Relaxed structures: Nb2Se9

One point defect at a time was put into Nb2Se9: Se vacancy (site 2 of 5); Se vacancy (site 5 of 5). The perfect cell has 44 atoms. Its lattice was held, and the atoms relaxed.

Nb2Se9 (C2/c), relaxed in r2SCAN+D3(BJ):
{"group": "C2/c", "cell": {"a": 10.927, "b": 12.742, "c": 8.189, "beta": 94.8}, "sites": [["Nb", "8f", 0.1313, 0.2317, 0.9138], ["Se", "4e", 0, 0.0812, 0.75], ["Se", "8f", 0.059, 0.1474, 0.459], ["Se", "8f", 0.1041, 0.3067, 0.6009], ["Se", "8f", 0.1622, 0.3492, 0.1792], ["Se", "8f", 0.2343, 0.4192, 0.9442]]}

Nb2Se9 (C2/c), relaxed in rVV10:
{"group": "C2/c", "cell": {"a": 11.069, "b": 12.735, "c": 8.241, "beta": 94.26}, "sites": [["Nb", "8f", 0.1309, 0.2319, 0.9141], ["Se", "4e", 0, 0.0783, 0.75], ["Se", "8f", 0.0593, 0.1472, 0.4534], ["Se", "8f", 0.104, 0.3102, 0.6006], ["Se", "8f", 0.1617, 0.3503, 0.1823], ["Se", "8f", 0.2359, 0.422, 0.9432]]}

A neutral Se vacancy (site 2 of 5) in Nb2Se9 (C2/c), 44-atom cell, relaxed in r2SCAN+D3(BJ):
43
Lattice="-10.9224 0 -0.3007 4.552 -6.3712 8.2884 4.552 6.3712 8.2884" pbc="T T T"
Se -0.128 -1.066 1.962
Se -7.003 2.527 3.057
Se -3.376 1.017 3.639
Se 0.179 1.771 3.903
Se -8.408 -1.105 4.181
Se -1.033 -1.783 4.355
Se -4.875 -2.469 4.676
Nb -7.092 -3.509 4.776
Nb -2.01 2.967 4.774
Se -4.383 2.025 5.469
Se 1.215 -4.286 5.599
Se -0.719 1.042 6.16
Se -2.68 -4.502 6.63
Se 2.868 1.815 6.849
Nb -5.059 -3.395 7.226
Se -1.949 4 7.292
Se 3.483 -2.279 7.376
Se -3.689 -1.107 7.448
Nb 0.577 2.981 7.524
Se -5.651 4.368 7.619
Se -0.195 -2.061 7.707
Se 1.807 5.337 7.703
Se -3.724 -5.278 8.56
Se -1.644 2.052 8.606
Nb -2.435 -2.976 8.749
Se 1.842 1.05 8.782
Se 3.614 -4.038 8.924
Se -5.349 2.359 8.851
Se 0.049 -4.022 9.002
Nb 3.054 3.396 8.951
Se -4.734 -1.841 9.385
Se 0.769 4.563 9.627
Se -1.119 -1.048 10.102
Se -2.821 4.117 10.692
Se 2.581 -2.119 10.8
Nb 0.153 -2.956 11.523
Se 3.062 2.535 11.547
Nb 5.645 3.397 11.659
Se -4.116 1.049 11.758
Se -2.024 -1.753 12.394
Se 1.477 -1.018 12.668
Se 5.148 -2.507 13.232
Se -1.558 0.878 14.188

A neutral Se vacancy (site 2 of 5) in Nb2Se9 (C2/c), 44-atom cell, relaxed in rVV10:
43
Lattice="-11.0636 0 -0.3592 4.6529 -6.3676 8.3737 4.6529 6.3676 8.3737" pbc="T T T"
Se -0.131 -1.024 2.008
Se -7.08 2.483 3.044
Se -3.386 0.992 3.645
Se 0.208 1.791 3.881
Se -8.5 -1.065 4.194
Se -1.028 -1.775 4.435
Se -4.89 -2.503 4.627
Nb -7.171 -3.504 4.754
Nb -2.013 2.981 4.806
Se -4.429 2.023 5.516
Se 1.249 -4.314 5.674
Se -0.694 1.016 6.197
Se -2.649 -4.526 6.633
Se 2.946 1.809 6.897
Nb -5.082 -3.415 7.224
Se -1.945 4.04 7.344
Se 3.575 -2.254 7.443
Se -3.675 -1.095 7.439
Nb 0.616 2.989 7.594
Se -5.687 4.378 7.605
Se -0.137 -2.054 7.716
Se 1.887 5.379 7.782
Se -3.734 -5.314 8.605
Se -1.634 2.038 8.702
Nb -2.406 -2.983 8.788
Se 1.889 1.022 8.87
Se -5.376 2.328 8.893
Se 3.72 -4.069 9.026
Nb 3.14 3.399 9.045
Se 0.113 -4.052 9.076
Se -4.749 -1.842 9.423
Se 0.811 4.574 9.744
Se -1.094 -1.004 10.167
Se -2.794 4.132 10.731
Se 2.673 -2.082 10.89
Nb 0.204 -2.943 11.615
Se 3.163 2.484 11.663
Se -4.09 1.012 11.803
Nb 5.786 3.392 11.793
Se -2.003 -1.735 12.51
Se 1.521 -0.965 12.795
Se 5.276 -2.441 13.365
Se -1.516 0.826 14.285

A neutral Se vacancy (site 5 of 5) in Nb2Se9 (C2/c), 44-atom cell, relaxed in r2SCAN+D3(BJ):
43
Lattice="-10.9224 0 -0.3007 4.552 -6.3712 8.2884 4.552 6.3712 8.2884" pbc="T T T"
Se -0.274 -1.045 2.117
Se -7.549 -1.915 2.457
Se -7.092 2.452 3.042
Se -3.314 1.007 3.515
Se 0.197 1.869 3.838
Se -1.154 -1.943 4.457
Nb -7.431 -3.432 4.598
Se 2.362 -1.059 4.665
Se -4.865 -2.404 4.823
Nb -2.018 2.917 4.776
Se -4.354 1.834 5.413
Se -0.667 1.008 6.084
Se -2.484 -4.487 6.665
Se 2.914 1.962 6.807
Nb -4.841 -3.498 7.329
Se -2.019 3.838 7.345
Se 3.53 -2.503 7.458
Nb 0.553 2.938 7.521
Se -5.751 4.544 7.731
Se -0.3 -1.824 7.848
Se 1.645 5.344 7.806
Se -4.104 -1.299 8.212
Se -3.5 -5.399 8.533
Se -1.626 1.839 8.538
Se 1.934 1.023 8.684
Se 3.989 -4.379 8.81
Nb -2.419 -3.014 8.846
Se -5.351 2.501 8.847
Se 0.191 -3.859 8.988
Nb 2.999 3.425 8.994
Se 0.653 4.442 9.692
Se -1.181 -1.063 10.225
Se 2.46 -1.948 10.912
Se 3.041 2.423 11.532
Nb 0.11 -2.985 11.556
Se -4.192 1.026 11.62
Nb 5.593 3.397 11.728
Se -0.649 1.914 11.953
Se -2.084 -1.921 12.552
Se 1.425 -1.076 12.797
Se 5.083 -2.45 13.266
Se 5.744 1.836 13.859
Se -1.463 0.958 14.035

A neutral Se vacancy (site 5 of 5) in Nb2Se9 (C2/c), 44-atom cell, relaxed in rVV10:
43
Lattice="-11.0636 0 -0.3592 4.6529 -6.3676 8.3737 4.6529 6.3676 8.3737" pbc="T T T"
Se -0.257 -1.01 2.119
Se -7.622 -1.91 2.404
Se -7.161 2.402 3.032
Se -3.32 0.968 3.519
Se 0.232 1.865 3.814
Se -1.156 -1.94 4.528
Nb -7.501 -3.431 4.594
Se 2.401 -1.025 4.71
Se -4.909 -2.371 4.821
Nb -2.011 2.914 4.799
Se -4.387 1.813 5.461
Se -0.646 0.973 6.133
Se -2.474 -4.481 6.674
Se 2.997 1.946 6.843
Nb -4.864 -3.474 7.364
Se -2.006 3.882 7.39
Se 3.613 -2.442 7.533
Nb 0.599 2.942 7.579
Se -5.77 4.538 7.709
Se -0.256 -1.813 7.863
Se 1.732 5.38 7.858
Se -4.119 -1.261 8.303
Se -3.522 -5.423 8.581
Se -1.611 1.834 8.63
Se 1.985 0.988 8.762
Se 4.072 -4.378 8.919
Nb -2.399 -3.011 8.906
Se -5.373 2.445 8.879
Se 0.244 -3.9 9.054
Nb 3.09 3.421 9.069
Se 0.709 4.459 9.788
Se -1.139 -1.025 10.303
Se 2.557 -1.933 10.98
Nb 0.168 -2.987 11.648
Se 3.138 2.379 11.631
Se -4.174 0.984 11.687
Nb 5.72 3.39 11.844
Se -0.597 1.888 11.996
Se -2.053 -1.919 12.686
Se 1.496 -1.044 12.911
Se 5.218 -2.406 13.382
Se 5.872 1.825 14.021
Se -1.436 0.937 14.178
